Relaxed structures: C2/m NbSb2(20-1) on R-3m Sb(0001)

4 cells of NbSb2(20-1) on 7 of Sb(0001), with [010] along [10-10]; the film is strained by +3.7% and +2.5% in the plane and −1.5% along its normal. The learned potential PET-MAD placed the film on the substrate, for up to three pairs of terminations. DFT then relaxed up to 6 Å on each side of the interface, with the rest of the substrate held and the rest of the film rigid, and the same atoms of each slab alone.

The interface (24 Nb and 104 Sb atoms), relaxed in r2SCAN+rVV10:
128
Lattice="0 7.4992 0 -15.1538 -3.7496 0 0 0 43.2" pbc="T T F"
Sb -12.988 0.005 7.576
Sb -8.659 0.005 7.576
Sb -4.329 0.005 7.576
Sb 0.001 0.005 7.576
Sb -10.823 3.755 7.576
Sb -6.494 3.755 7.576
Sb -2.164 3.755 7.576
Sb -12.986 -2.495 9.078
Sb -15.151 1.255 9.078
Sb -10.821 1.255 9.078
Sb -6.492 1.255 9.078
Sb -2.162 1.255 9.078
Sb -8.657 5.004 9.078
Sb -4.327 5.004 9.078
Sb -15.149 -1.246 11.397
Sb -10.819 -1.246 11.397
Sb -6.49 -1.246 11.397
Sb -12.984 2.503 11.397
Sb -8.654 2.503 11.397
Sb -4.325 2.503 11.397
Sb -2.16 6.253 11.397
Sb -12.989 0 12.887
Sb -8.659 0 12.887
Sb -4.33 0 12.887
Sb 0 0 12.887
Sb -10.824 3.75 12.887
Sb -6.495 3.75 12.887
Sb -2.165 3.75 12.887
Sb -12.989 -2.5 15.149
Sb -10.824 1.25 15.149
Sb -6.495 1.25 15.149
Sb -2.165 1.25 15.149
Sb -8.659 4.999 15.149
Sb -4.33 4.999 15.149
Sb 0 4.999 15.149
Sb -10.826 -1.294 16.708
Sb -6.489 -1.258 16.668
Sb -13.001 2.497 16.664
Sb -8.65 2.495 16.662
Sb -4.331 2.497 16.659
Sb -0.003 2.484 16.677
Sb -2.168 6.235 16.661
Sb -6.369 3.75 18.797
Sb -12.979 0.025 18.914
Sb -8.686 -0.005 18.88
Sb -0.283 0.02 18.932
Sb -4.388 0.096 18.854
Sb -2.171 3.808 18.925
Sb -10.813 3.59 18.995
Sb -13.111 -2.552 20.192
Sb -8.581 4.962 20.239
Sb -6.535 1.27 20.434
Sb -4.285 5.12 20.416
Sb -15.147 1.261 20.506
Sb -2.395 1.368 20.571
Sb -10.8 0.94 20.702
Sb -12.914 1.794 22.941
Sb -5.319 3.486 22.939
Sb -12.772 -2.04 23.033
Sb -5.312 -0.185 22.965
Sb -8.713 1.819 23.043
Sb -1.16 -0.275 23.073
Sb -1.146 3.568 23.088
Sb -8.76 -2.016 23.176
Nb -10.803 -0.078 23.813
Nb -3.239 1.678 23.814
Nb -10.815 3.55 23.943
Nb -3.265 5.423 23.866
Nb -13.85 -0.155 24.919
Nb -6.282 5.437 24.914
Nb -6.255 1.689 24.98
Nb -13.857 3.6 24.965
Sb -8.418 -0.117 25.507
Sb -0.862 1.691 25.48
Sb -8.398 3.544 25.549
Sb -0.844 5.452 25.508
Sb -11.725 -2.015 25.915
Sb -4.16 -0.199 25.897
Sb -11.755 1.707 25.922
Sb -4.163 3.569 25.897
Sb -13.638 -0.165 27.892
Sb -6.061 1.71 27.892
Sb -13.638 3.585 27.892
Sb -6.061 5.46 27.892
Sb -9.378 -0.177 28.222
Sb -1.801 1.698 28.222
Sb -9.378 3.573 28.222
Sb -1.801 5.447 28.222
Nb -11.51 -2.041 28.839
Nb -3.933 -0.166 28.839
Nb -11.51 1.709 28.839
Nb -3.933 3.584 28.839
Nb -14.55 -2.041 29.95
Nb -6.973 -0.166 29.95
Nb -14.55 1.708 29.95
Nb -6.973 3.583 29.95
Sb -9.104 -2.04 30.568
Sb -1.527 -0.165 30.568
Sb -9.104 1.71 30.568
Sb -1.527 3.585 30.568
Sb -12.423 -0.167 30.898
Sb -4.846 1.708 30.898
Sb -12.423 3.583 30.898
Sb -4.846 5.458 30.898
Sb -14.344 -2.037 32.856
Sb -6.767 -0.162 32.856
Sb -14.344 1.713 32.856
Sb -6.767 3.588 32.856
Sb -10.095 -2.042 33.258
Sb -2.518 -0.168 33.258
Sb -10.095 1.707 33.258
Sb -2.518 3.582 33.258
Nb -12.216 -0.166 33.804
Nb -4.639 1.708 33.804
Nb -12.216 3.583 33.804
Nb -4.639 5.458 33.804
Nb -7.684 1.71 34.835
Nb -0.107 3.585 34.835
Nb -7.684 5.46 34.835
Nb -0.107 7.334 34.835
Sb -9.794 -0.172 35.629
Sb -2.217 1.703 35.629
Sb -9.794 3.577 35.629
Sb -2.217 5.452 35.629
Sb -13.249 -2.043 35.842
Sb -5.672 -0.168 35.842
Sb -13.249 1.707 35.842
Sb -5.672 3.581 35.842

The strained slab of C2/m NbSb2(20-1) alone (24 Nb and 48 Sb atoms), relaxed in r2SCAN+rVV10:
72
Lattice="0 7.4992 0 -15.1538 -3.7496 0 0 0 25.92" pbc="T T F"
Sb -12.889 -1.94 6.473
Sb -5.314 -0.065 6.474
Sb -12.892 1.81 6.474
Sb -5.313 3.685 6.473
Sb -8.81 -1.933 6.654
Sb -1.232 -0.058 6.653
Sb -8.809 1.816 6.653
Sb -1.234 3.691 6.654
Nb -10.916 -0.066 7.492
Nb -3.339 1.806 7.492
Nb -10.916 3.681 7.492
Nb -3.338 5.558 7.492
Nb -13.866 -0.061 8.504
Nb -6.289 1.815 8.504
Nb -13.866 3.692 8.504
Nb -6.289 5.565 8.504
Sb -8.454 -0.07 9.013
Sb -0.877 1.804 9.013
Sb -8.453 3.679 9.013
Sb -0.876 5.554 9.013
Sb -11.811 -1.936 9.489
Sb -4.235 -0.061 9.49
Sb -11.812 1.814 9.49
Sb -4.235 3.689 9.489
Sb -13.707 -0.06 11.455
Sb -6.131 1.815 11.455
Sb -13.707 3.69 11.455
Sb -6.131 5.565 11.455
Sb -9.447 -0.072 11.785
Sb -1.87 1.803 11.785
Sb -9.447 3.678 11.785
Sb -1.87 5.552 11.785
Nb -11.579 -1.936 12.402
Nb -4.002 -0.061 12.402
Nb -11.579 1.814 12.402
Nb -4.002 3.689 12.402
Nb -14.619 -1.936 13.513
Nb -7.042 -0.061 13.513
Nb -14.619 1.813 13.513
Nb -7.042 3.688 13.513
Sb -9.173 -1.935 14.131
Sb -1.596 -0.06 14.131
Sb -9.173 1.815 14.131
Sb -1.596 3.69 14.131
Sb -12.492 -0.062 14.46
Sb -4.915 1.813 14.46
Sb -12.492 3.688 14.46
Sb -4.915 5.563 14.46
Sb -14.413 -1.932 16.419
Sb -6.837 -0.057 16.419
Sb -14.413 1.818 16.419
Sb -6.837 3.693 16.419
Sb -10.164 -1.937 16.821
Sb -2.587 -0.063 16.821
Sb -10.164 1.812 16.821
Sb -2.587 3.687 16.821
Nb -12.285 -0.061 17.367
Nb -4.708 1.813 17.367
Nb -12.285 3.688 17.367
Nb -4.708 5.563 17.367
Nb -7.753 1.815 18.398
Nb -0.176 3.69 18.398
Nb -7.753 5.565 18.398
Nb -0.176 7.439 18.398
Sb -9.863 -0.067 19.192
Sb -2.286 1.808 19.192
Sb -9.863 3.682 19.192
Sb -2.286 5.557 19.192
Sb -13.318 -1.938 19.405
Sb -5.741 -0.063 19.405
Sb -13.318 1.812 19.405
Sb -5.741 3.687 19.405
